Relaxed structures: Fm-3m Cu(110) on I-42d CdSnAs2(110)

11 cells of Cu(110) on 2 of CdSnAs2(110), with [3-3-2] along [1-10]; the film is strained by +3.4% and +1.3% in the plane and −1.2% along its normal. The learned potential PET-MAD placed the film on the substrate, for up to three pairs of terminations. DFT then relaxed up to 6 Å on each side of the interface, with the rest of the substrate held and the rest of the film rigid, and the same atoms of each slab alone.

The interface (As44Cd22Cu110Sn22), relaxed in r2SCAN+rVV10:
198
Lattice="5.0674 7.0182 0 -9.7201 7.0182 0 0 0 48" pbc="T T F"
As -4.935 6.305 6.705
As 2.459 6.305 6.705
As -0.15 2.714 6.974
As -2.477 9.732 6.974
Cd -5.174 3.846 7.56
Cd 2.219 3.846 7.56
Sn -2.75 7.201 7.564
Sn 4.644 7.2 7.564
Cd -5.932 6.981 9.093
Cd 1.462 6.981 9.093
Sn -1.194 3.55 9.223
Sn -3.52 10.568 9.223
As -8.466 6.177 9.255
As -1.072 6.177 9.255
As -5.974 9.634 9.295
As 1.42 9.633 9.295
Cd -0.014 0.013 11.441
As 0.027 2.658 11.393
Sn 2.511 3.5 11.422
As -4.835 6.132 11.395
As 2.559 6.132 11.395
Cd -2.34 7.031 11.441
As -2.299 9.677 11.393
Sn 0.185 10.518 11.422
Cd -1.163 3.509 13.572
As -8.494 6.157 13.592
As -1.1 6.157 13.592
Sn -6.023 7.018 13.572
Sn 1.371 7.018 13.572
As -5.983 9.634 13.553
As 1.411 9.634 13.553
Cd -3.489 10.527 13.572
Sn 0 0 15.736
Cd -4.86 3.509 15.736
Cd 2.534 3.509 15.736
As -4.797 6.157 15.717
As 2.597 6.157 15.717
Sn -2.326 7.018 15.736
As 0.041 2.616 15.756
As -2.286 9.634 15.756
As -3.634 2.648 17.92
Sn -1.163 3.509 17.901
As -1.123 6.125 17.881
Cd -6.023 7.018 17.901
Cd 1.371 7.018 17.901
As -5.96 9.666 17.92
Sn -3.489 10.527 17.901
As -3.449 13.143 17.881
As 0.063 2.648 20.045
As -2.263 9.666 20.045
Cd 0 0 20.065
Sn -4.86 3.509 20.065
Sn 2.534 3.509 20.065
As -4.82 6.125 20.084
As 2.574 6.125 20.084
Cd -2.326 7.018 20.065
Cd -1.163 3.509 22.229
As -8.494 6.157 22.248
As -1.1 6.157 22.248
Sn -6.023 7.018 22.229
Sn 1.371 7.018 22.229
As -5.983 9.634 22.209
As 1.411 9.634 22.209
Cd -3.489 10.527 22.229
As 0.19 2.642 24.277
As -4.813 6.14 24.378
As 2.635 6.165 24.371
Sn -9.678 7.044 24.419
Sn -2.342 7.061 24.389
As -2.313 9.679 24.396
Cd 0.154 10.535 24.35
Cd -7.076 10.56 24.417
As -3.447 2.673 26.396
Sn -1.03 3.612 26.351
Cd -6.105 6.949 26.538
Cd 1.328 7.067 26.473
As -5.816 9.597 26.521
As -1.198 6.247 26.6
Sn -3.398 10.62 26.604
As -3.639 13.242 26.734
As -1.528 9.92 28.33
As 0.126 2.412 28.379
Cd 4.091 6.921 28.573
Cd -2.516 7.474 28.678
Sn -3.563 3.138 28.945
Sn -6.839 9.653 28.913
As 1.464 5.964 29.046
As -5.051 6.401 29.012
Cu 0.836 3.806 30.231
Cu -5.571 4.255 30.18
Cu -1.315 2.334 30.282
Cu 3.28 4.877 30.303
Cu -3.105 5.393 30.29
Cu -0.649 6.588 30.345
Cu -7.007 7.277 30.299
Cu -4.768 8.54 30.314
Cu 1.536 7.978 30.365
Cu -2.65 9.912 30.368
Cu -4.138 13.009 30.455
Cu 0.706 1.302 31.459
Cu 3.548 7.061 31.512
Cu -2.729 7.609 31.499
Cu -0.536 8.941 31.477
Cu -6.801 9.595 31.531
Cu -4.576 10.809 31.54
Cu -3.37 3.188 31.556
Cu -1.13 4.499 31.567
Cu 1.281 5.785 31.632
Cu -5.073 6.336 31.585
Cu -2.274 12.1 31.617
Cu 0.911 3.532 32.738
Cu -1.323 2.238 32.75
Cu -5.338 4.124 32.758
Cu 3.215 4.785 32.81
Cu -3.077 5.419 32.8
Cu -0.781 6.725 32.792
Cu -7.072 7.356 32.779
Cu 1.488 8.006 32.808
Cu -4.771 8.592 32.775
Cu -2.546 9.869 32.786
Cu -4.258 13.083 32.827
Cu 0.651 1.292 34.002
Cu -3.321 3.202 34.031
Cu -1.06 4.477 34.031
Cu 1.2 5.755 34.044
Cu -5.072 6.379 34.025
Cu 3.454 7.016 34.012
Cu -2.794 7.647 34.014
Cu -0.526 8.945 34.005
Cu -6.79 9.579 34.006
Cu -4.522 10.841 34.037
Cu -2.256 12.12 34.045
Cu -1.334 2.237 35.249
Cu 0.937 3.506 35.245
Cu -5.328 4.146 35.255
Cu 3.197 4.784 35.269
Cu -3.063 5.429 35.267
Cu -0.806 6.708 35.264
Cu -7.07 7.349 35.257
Cu 1.466 7.99 35.27
Cu -4.798 8.617 35.256
Cu -2.524 9.878 35.26
Cu -4.26 13.088 35.268
Cu 0.662 1.28 36.505
Cu -3.334 3.193 36.505
Cu -1.068 4.47 36.505
Cu 1.198 5.746 36.505
Cu -5.063 6.384 36.505
Cu 3.463 7.022 36.505
Cu -2.797 7.66 36.505
Cu -0.532 8.936 36.505
Cu -6.793 9.574 36.505
Cu -4.527 10.85 36.505
Cu -2.261 12.126 36.505
Cu -1.336 2.237 37.729
Cu 0.93 3.513 37.729
Cu -5.331 4.151 37.729
Cu 3.196 4.789 37.729
Cu -3.065 5.427 37.729
Cu -0.8 6.703 37.729
Cu -7.061 7.341 37.729
Cu 1.466 7.979 37.729
Cu -4.795 8.617 37.729
Cu -2.529 9.893 37.729
Cu -4.259 13.083 37.729
Cu 0.663 1.281 38.944
Cu -3.332 3.195 38.944
Cu -1.066 4.471 38.944
Cu 1.2 5.747 38.944
Cu -5.061 6.385 38.944
Cu 3.465 7.023 38.944
Cu -2.796 7.661 38.944
Cu -0.53 8.937 38.944
Cu -6.791 9.575 38.944
Cu -4.525 10.852 38.944
Cu -2.26 12.127 38.944
Cu -1.337 2.236 40.241
Cu 0.929 3.512 40.241
Cu -5.332 4.15 40.241
Cu 3.194 4.788 40.241
Cu -3.066 5.426 40.241
Cu -0.801 6.702 40.241
Cu -7.062 7.34 40.241
Cu 1.465 7.978 40.241
Cu -4.796 8.616 40.241
Cu -2.53 9.892 40.241
Cu -4.26 13.082 40.241
Cu 0.659 1.277 41.337
Cu -3.336 3.191 41.337
Cu -1.071 4.467 41.337
Cu 1.195 5.743 41.337
Cu -5.066 6.381 41.337
Cu 3.461 7.019 41.337
Cu -2.8 7.657 41.337
Cu -0.535 8.933 41.337
Cu -6.795 9.571 41.337
Cu -4.53 10.847 41.337
Cu -2.264 12.123 41.337

The strained slab of Fm-3m Cu(110) alone (Cu110), relaxed in r2SCAN+rVV10:
110
Lattice="5.0674 7.0182 0 -9.7201 7.0182 0 0 0 24" pbc="T T F"
Cu -1.334 2.248 6.554
Cu 0.932 3.525 6.554
Cu -5.329 4.161 6.556
Cu 3.196 4.8 6.554
Cu -3.062 5.435 6.555
Cu -0.8 6.712 6.554
Cu -7.058 7.35 6.554
Cu 1.468 7.987 6.554
Cu -4.793 8.627 6.553
Cu -2.527 9.904 6.554
Cu -4.257 13.093 6.555
Cu 0.665 1.29 7.645
Cu -3.331 3.202 7.647
Cu -1.064 4.479 7.648
Cu 1.199 5.756 7.647
Cu -5.059 6.394 7.646
Cu 3.466 7.033 7.647
Cu -2.796 7.671 7.646
Cu -0.53 8.944 7.646
Cu -6.79 9.583 7.645
Cu -4.525 10.86 7.646
Cu -2.259 12.135 7.646
Cu -1.334 2.245 8.946
Cu 0.932 3.521 8.946
Cu -5.33 4.161 8.946
Cu 3.197 4.798 8.946
Cu -3.064 5.437 8.946
Cu -0.799 6.713 8.946
Cu -7.059 7.351 8.946
Cu 1.467 7.988 8.946
Cu -4.794 8.627 8.945
Cu -2.528 9.903 8.945
Cu -4.258 13.092 8.945
Cu 0.661 1.286 10.153
Cu -3.333 3.202 10.153
Cu -1.068 4.477 10.153
Cu 1.196 5.753 10.153
Cu -5.064 6.392 10.153
Cu 3.462 7.028 10.154
Cu -2.798 7.668 10.153
Cu -0.532 8.944 10.153
Cu -6.792 9.582 10.153
Cu -4.527 10.859 10.153
Cu -2.262 12.134 10.153
Cu -1.338 2.243 11.385
Cu 0.927 3.518 11.385
Cu -5.333 4.158 11.385
Cu 3.193 4.795 11.385
Cu -3.068 5.433 11.385
Cu -0.802 6.71 11.385
Cu -7.063 7.348 11.386
Cu 1.464 7.986 11.384
Cu -4.797 8.624 11.385
Cu -2.531 9.9 11.385
Cu -4.261 13.089 11.385
Cu 0.658 1.285 12.616
Cu -3.337 3.199 12.616
Cu -1.071 4.476 12.616
Cu 1.194 5.752 12.616
Cu -5.067 6.39 12.616
Cu 3.46 7.028 12.616
Cu -2.801 7.666 12.616
Cu -0.535 8.942 12.616
Cu -6.796 9.58 12.616
Cu -4.531 10.856 12.616
Cu -2.265 12.132 12.616
Cu -1.339 2.243 13.839
Cu 0.926 3.519 13.839
Cu -5.335 4.157 13.839
Cu 3.192 4.795 13.839
Cu -3.069 5.433 13.839
Cu -0.803 6.709 13.839
Cu -7.064 7.347 13.839
Cu 1.463 7.985 13.839
Cu -4.798 8.623 13.839
Cu -2.533 9.899 13.839
Cu -4.262 13.089 13.839
Cu 0.66 1.287 15.054
Cu -3.335 3.201 15.054
Cu -1.07 4.477 15.054
Cu 1.196 5.753 15.054
Cu -5.065 6.391 15.054
Cu 3.462 7.029 15.054
Cu -2.799 7.667 15.054
Cu -0.533 8.943 15.054
Cu -6.794 9.581 15.054
Cu -4.529 10.857 15.054
Cu -2.263 12.133 15.054
Cu -1.34 2.242 16.351
Cu 0.925 3.518 16.351
Cu -5.336 4.156 16.351
Cu 3.191 4.794 16.351
Cu -3.07 5.432 16.351
Cu -0.804 6.708 16.351
Cu -7.065 7.346 16.351
Cu 1.461 7.984 16.351
Cu -4.799 8.622 16.351
Cu -2.534 9.898 16.351
Cu -4.263 13.088 16.351
Cu 0.655 1.283 17.447
Cu -3.34 3.197 17.447
Cu -1.074 4.473 17.447
Cu 1.192 5.749 17.447
Cu -5.069 6.387 17.447
Cu 3.457 7.025 17.447
Cu -2.804 7.663 17.447
Cu -0.538 8.939 17.447
Cu -6.799 9.577 17.447
Cu -4.533 10.853 17.447
Cu -2.268 12.129 17.447
